Relaxed structures: NaBiHf2O6

A uniaxial stress strained NaBiHf2O6 along [001]. Positive strain is tensile. Indices refer to the conventional cell of the ordered crystal (Imm2). The atoms and the rest of the lattice relaxed, so that the only stress is the imposed one.

NaBiHf2O6 (Imm2), relaxed in HSE06 (our DFT code):
{"group": "Imm2", "cell": {"a": 5.767, "b": 7.954, "c": 5.763}, "sites": [["Bi", "2b", 0, 0.5, 0.9425], ["Hf", "4d", 0, 0.2469, 0.4888], ["Na", "2a", 0, 0, 0.9968], ["O", "2a", 0, 0, 0.5901], ["O", "2b", 0, 0.5, 0.4003], ["O", "8e", 0.2361, 0.3104, 0.7582]]}

NaBiHf2O6 (Imm2), relaxed in HISS+SOC (our DFT code):
{"group": "Imm2", "cell": {"a": 5.741, "b": 7.919, "c": 5.783}, "sites": [["Bi", "2b", 0, 0.5, 0.9337], ["Hf", "4d", 0, 0.2465, 0.4879], ["Na", "2a", 0, 0, 0.9938], ["O", "2a", 0, 0, 0.5904], ["O", "2b", 0, 0.5, 0.4125], ["O", "8e", 0.2355, 0.3107, 0.7586]]}

NaBiHf2O6 (Imm2), -2% uniaxial strain along [001], relaxed in HSE06 (our DFT code):
{"group": "Imm2", "cell": {"a": 5.808, "b": 7.99, "c": 5.646}, "sites": [["Bi", "2b", 0, 0.5, 0.9477], ["Hf", "4d", 0, 0.2462, 0.4891], ["Na", "2a", 0, 0, 0.0015], ["O", "2a", 0, 0, 0.5909], ["O", "2b", 0, 0.5, 0.3935], ["O", "8e", 0.2364, 0.3108, 0.7571]]}

NaBiHf2O6 (Imm2), -2% uniaxial strain along [001], relaxed in PBEsol (our DFT code):
{"group": "Imm2", "cell": {"a": 5.806, "b": 7.99, "c": 5.605}, "sites": [["Bi", "2b", 0, 0.5, 0.9551], ["Hf", "4d", 0, 0.2459, 0.4897], ["Na", "2a", 0, 0, 0.0043], ["O", "2a", 0, 0, 0.5912], ["O", "2b", 0, 0.5, 0.3872], ["O", "8e", 0.2377, 0.3101, 0.7558]]}

NaBiHf2O6 (Imm2), -2% uniaxial strain along [001], relaxed in r2SCAN (our DFT code):
{"group": "Imm2", "cell": {"a": 5.81, "b": 7.996, "c": 5.633}, "sites": [["Bi", "2b", 0, 0.5, 0.952], ["Hf", "4d", 0, 0.246, 0.4893], ["Na", "2a", 0, 0, 0.004], ["O", "2a", 0, 0, 0.5921], ["O", "2b", 0, 0.5, 0.3904], ["O", "8e", 0.2378, 0.3106, 0.7558]]}

NaBiHf2O6 (Imm2), -2% uniaxial strain along [001], relaxed in vdW-DF3-opt1 (Quantum ESPRESSO):
{"group": "Imm2", "cell": {"a": 5.807, "b": 7.998, "c": 5.606}, "sites": [["Bi", "2b", 0, 0.5, 0.9567], ["Hf", "4d", 0, 0.246, 0.4902], ["Na", "2a", 0, 0, 0.0065], ["O", "2a", 0, 0, 0.593], ["O", "2b", 0, 0.5, 0.387], ["O", "8e", 0.2391, 0.3103, 0.7542]]}

NaBiHf2O6 (Imm2), -2% uniaxial strain along [001], relaxed in HISS+SOC (our DFT code):
{"group": "Imm2", "cell": {"a": 5.781, "b": 7.948, "c": 5.666}, "sites": [["Bi", "2b", 0, 0.5, 0.9386], ["Hf", "4d", 0, 0.2462, 0.4879], ["Na", "2a", 0, 0, 0.9983], ["O", "2a", 0, 0, 0.5911], ["O", "2b", 0, 0.5, 0.4058], ["O", "8e", 0.2355, 0.3113, 0.7577]]}

NaBiHf2O6 (Imm2), -1% uniaxial strain along [001], relaxed in HSE06 (our DFT code):
{"group": "Imm2", "cell": {"a": 5.787, "b": 7.971, "c": 5.704}, "sites": [["Bi", "2b", 0, 0.5, 0.9455], ["Hf", "4d", 0, 0.2466, 0.489], ["Na", "2a", 0, 0, 0.9992], ["O", "2a", 0, 0, 0.5905], ["O", "2b", 0, 0.5, 0.3965], ["O", "8e", 0.2362, 0.3107, 0.7577]]}

NaBiHf2O6 (Imm2), -1% uniaxial strain along [001], relaxed in PBEsol (our DFT code):
{"group": "Imm2", "cell": {"a": 5.782, "b": 7.968, "c": 5.662}, "sites": [["Bi", "2b", 0, 0.5, 0.9541], ["Hf", "4d", 0, 0.2465, 0.4897], ["Na", "2a", 0, 0, 0.0023], ["O", "2a", 0, 0, 0.5908], ["O", "2b", 0, 0.5, 0.3882], ["O", "8e", 0.2375, 0.3099, 0.7564]]}

NaBiHf2O6 (Imm2), -1% uniaxial strain along [001], relaxed in r2SCAN (our DFT code):
{"group": "Imm2", "cell": {"a": 5.788, "b": 7.975, "c": 5.69}, "sites": [["Bi", "2b", 0, 0.5, 0.9503], ["Hf", "4d", 0, 0.2465, 0.4892], ["Na", "2a", 0, 0, 0.0019], ["O", "2a", 0, 0, 0.5917], ["O", "2b", 0, 0.5, 0.3925], ["O", "8e", 0.2375, 0.3105, 0.7564]]}

NaBiHf2O6 (Imm2), -1% uniaxial strain along [001], relaxed in vdW-DF3-opt1 (Quantum ESPRESSO):
{"group": "Imm2", "cell": {"a": 5.783, "b": 7.976, "c": 5.663}, "sites": [["Bi", "2b", 0, 0.5, 0.9559], ["Hf", "4d", 0, 0.2466, 0.4903], ["Na", "2a", 0, 0, 0.0046], ["O", "2a", 0, 0, 0.5925], ["O", "2b", 0, 0.5, 0.3877], ["O", "8e", 0.2389, 0.3101, 0.7548]]}

NaBiHf2O6 (Imm2), -1% uniaxial strain along [001], relaxed in HISS+SOC (our DFT code):
{"group": "Imm2", "cell": {"a": 5.76, "b": 7.933, "c": 5.724}, "sites": [["Bi", "2b", 0, 0.5, 0.9363], ["Hf", "4d", 0, 0.2464, 0.4879], ["Na", "2a", 0, 0, 0.996], ["O", "2a", 0, 0, 0.5908], ["O", "2b", 0, 0.5, 0.4089], ["O", "8e", 0.2355, 0.311, 0.7581]]}

NaBiHf2O6 (Imm2), +1% uniaxial strain along [001], relaxed in HSE06 (our DFT code):
{"group": "Imm2", "cell": {"a": 5.749, "b": 7.942, "c": 5.819}, "sites": [["Bi", "2b", 0, 0.5, 0.9394], ["Hf", "4d", 0, 0.2471, 0.4887], ["Na", "2a", 0, 0, 0.9945], ["O", "2a", 0, 0, 0.5897], ["O", "2b", 0, 0.5, 0.4045], ["O", "8e", 0.2361, 0.31, 0.7587]]}

NaBiHf2O6 (Imm2), +1% uniaxial strain along [001], relaxed in PBEsol (our DFT code):
{"group": "Imm2", "cell": {"a": 5.738, "b": 7.932, "c": 5.776}, "sites": [["Bi", "2b", 0, 0.5, 0.951], ["Hf", "4d", 0, 0.2474, 0.4897], ["Na", "2a", 0, 0, 0.9981], ["O", "2a", 0, 0, 0.5899], ["O", "2b", 0, 0.5, 0.3918], ["O", "8e", 0.2372, 0.3095, 0.7576]]}

NaBiHf2O6 (Imm2), +1% uniaxial strain along [001], relaxed in r2SCAN (our DFT code):
{"group": "Imm2", "cell": {"a": 5.748, "b": 7.941, "c": 5.805}, "sites": [["Bi", "2b", 0, 0.5, 0.9454], ["Hf", "4d", 0, 0.2472, 0.4889], ["Na", "2a", 0, 0, 0.9973], ["O", "2a", 0, 0, 0.5908], ["O", "2b", 0, 0.5, 0.3985], ["O", "8e", 0.2372, 0.31, 0.7576]]}

NaBiHf2O6 (Imm2), +1% uniaxial strain along [001], relaxed in vdW-DF3-opt1 (Quantum ESPRESSO):
{"group": "Imm2", "cell": {"a": 5.739, "b": 7.939, "c": 5.777}, "sites": [["Bi", "2b", 0, 0.5, 0.9532], ["Hf", "4d", 0, 0.2476, 0.4903], ["Na", "2a", 0, 0, 0.0006], ["O", "2a", 0, 0, 0.5913], ["O", "2b", 0, 0.5, 0.3906], ["O", "8e", 0.2385, 0.3097, 0.756]]}

NaBiHf2O6 (Imm2), +1% uniaxial strain along [001], relaxed in HISS+SOC (our DFT code):
{"group": "Imm2", "cell": {"a": 5.723, "b": 7.908, "c": 5.84}, "sites": [["Bi", "2b", 0, 0.5, 0.9308], ["Hf", "4d", 0, 0.2466, 0.4878], ["Na", "2a", 0, 0, 0.9915], ["O", "2a", 0, 0, 0.59], ["O", "2b", 0, 0.5, 0.4165], ["O", "8e", 0.2357, 0.3103, 0.759]]}

NaBiHf2O6 (Imm2), +2% uniaxial strain along [001], relaxed in HSE06 (our DFT code):
{"group": "Imm2", "cell": {"a": 5.732, "b": 7.932, "c": 5.877}, "sites": [["Bi", "2b", 0, 0.5, 0.9359], ["Hf", "4d", 0, 0.2471, 0.4885], ["Na", "2a", 0, 0, 0.992], ["O", "2a", 0, 0, 0.5893], ["O", "2b", 0, 0.5, 0.4094], ["O", "8e", 0.2362, 0.3095, 0.7592]]}

NaBiHf2O6 (Imm2), +2% uniaxial strain along [001], relaxed in PBEsol (our DFT code):
{"group": "Imm2", "cell": {"a": 5.718, "b": 7.917, "c": 5.834}, "sites": [["Bi", "2b", 0, 0.5, 0.9487], ["Hf", "4d", 0, 0.2478, 0.4896], ["Na", "2a", 0, 0, 0.9959], ["O", "2a", 0, 0, 0.5894], ["O", "2b", 0, 0.5, 0.3945], ["O", "8e", 0.2371, 0.3093, 0.7582]]}

NaBiHf2O6 (Imm2), +2% uniaxial strain along [001], relaxed in r2SCAN (our DFT code):
{"group": "Imm2", "cell": {"a": 5.73, "b": 7.929, "c": 5.862}, "sites": [["Bi", "2b", 0, 0.5, 0.9424], ["Hf", "4d", 0, 0.2474, 0.4887], ["Na", "2a", 0, 0, 0.9949], ["O", "2a", 0, 0, 0.5904], ["O", "2b", 0, 0.5, 0.4025], ["O", "8e", 0.2372, 0.3096, 0.7582]]}

NaBiHf2O6 (Imm2), +2% uniaxial strain along [001], relaxed in vdW-DF3-opt1 (Quantum ESPRESSO):
{"group": "Imm2", "cell": {"a": 5.718, "b": 7.924, "c": 5.834}, "sites": [["Bi", "2b", 0, 0.5, 0.9512], ["Hf", "4d", 0, 0.248, 0.4903], ["Na", "2a", 0, 0, 0.9984], ["O", "2a", 0, 0, 0.5907], ["O", "2b", 0, 0.5, 0.3928], ["O", "8e", 0.2383, 0.3094, 0.7567]]}

NaBiHf2O6 (Imm2), +2% uniaxial strain along [001], relaxed in HISS+SOC (our DFT code):
{"group": "Imm2", "cell": {"a": 5.707, "b": 7.9, "c": 5.898}, "sites": [["Bi", "2b", 0, 0.5, 0.9277], ["Hf", "4d", 0, 0.2465, 0.4878], ["Na", "2a", 0, 0, 0.9891], ["O", "2a", 0, 0, 0.5895], ["O", "2b", 0, 0.5, 0.4209], ["O", "8e", 0.2358, 0.3097, 0.7594]]}

NaBiHf2O6 (Imm2), +2% uniaxial strain along [001], other dimensions held, relaxed in HSE06 (our DFT code):
{"group": "Imm2", "cell": {"a": 5.767, "b": 7.954, "c": 5.877}, "sites": [["Bi", "2b", 0, 0.5, 0.9332], ["Hf", "4d", 0, 0.2467, 0.4882], ["Na", "2a", 0, 0, 0.9907], ["O", "2a", 0, 0, 0.588], ["O", "2b", 0, 0.5, 0.4128], ["O", "8e", 0.2357, 0.3089, 0.7598]]}

NaBiHf2O6 (Imm2), +2% uniaxial strain along [001], other dimensions held, relaxed in PBEsol (our DFT code):
{"group": "Imm2", "cell": {"a": 5.76, "b": 7.949, "c": 5.834}, "sites": [["Bi", "2b", 0, 0.5, 0.9466], ["Hf", "4d", 0, 0.2474, 0.4893], ["Na", "2a", 0, 0, 0.9946], ["O", "2a", 0, 0, 0.5873], ["O", "2b", 0, 0.5, 0.3969], ["O", "8e", 0.2363, 0.3085, 0.7591]]}

NaBiHf2O6 (Imm2), +2% uniaxial strain along [001], other dimensions held, relaxed in r2SCAN (our DFT code):
{"group": "Imm2", "cell": {"a": 5.768, "b": 7.956, "c": 5.862}, "sites": [["Bi", "2b", 0, 0.5, 0.9402], ["Hf", "4d", 0, 0.247, 0.4884], ["Na", "2a", 0, 0, 0.9935], ["O", "2a", 0, 0, 0.5887], ["O", "2b", 0, 0.5, 0.4052], ["O", "8e", 0.2365, 0.3089, 0.759]]}

NaBiHf2O6 (Imm2), +2% uniaxial strain along [001], other dimensions held, relaxed in vdW-DF3-opt1 (Quantum ESPRESSO):
{"group": "Imm2", "cell": {"a": 5.76, "b": 7.956, "c": 5.834}, "sites": [["Bi", "2b", 0, 0.5, 0.9495], ["Hf", "4d", 0, 0.2477, 0.4901], ["Na", "2a", 0, 0, 0.9974], ["O", "2a", 0, 0, 0.5886], ["O", "2b", 0, 0.5, 0.3945], ["O", "8e", 0.2376, 0.3087, 0.7575]]}

NaBiHf2O6 (Imm2), +2% uniaxial strain along [001], other dimensions held, relaxed in HISS+SOC (our DFT code):
{"group": "Imm2", "cell": {"a": 5.741, "b": 7.919, "c": 5.898}, "sites": [["Bi", "2b", 0, 0.5, 0.9246], ["Hf", "4d", 0, 0.246, 0.4874], ["Na", "2a", 0, 0, 0.9879], ["O", "2a", 0, 0, 0.5884], ["O", "2b", 0, 0.5, 0.4254], ["O", "8e", 0.2356, 0.3088, 0.7599]]}
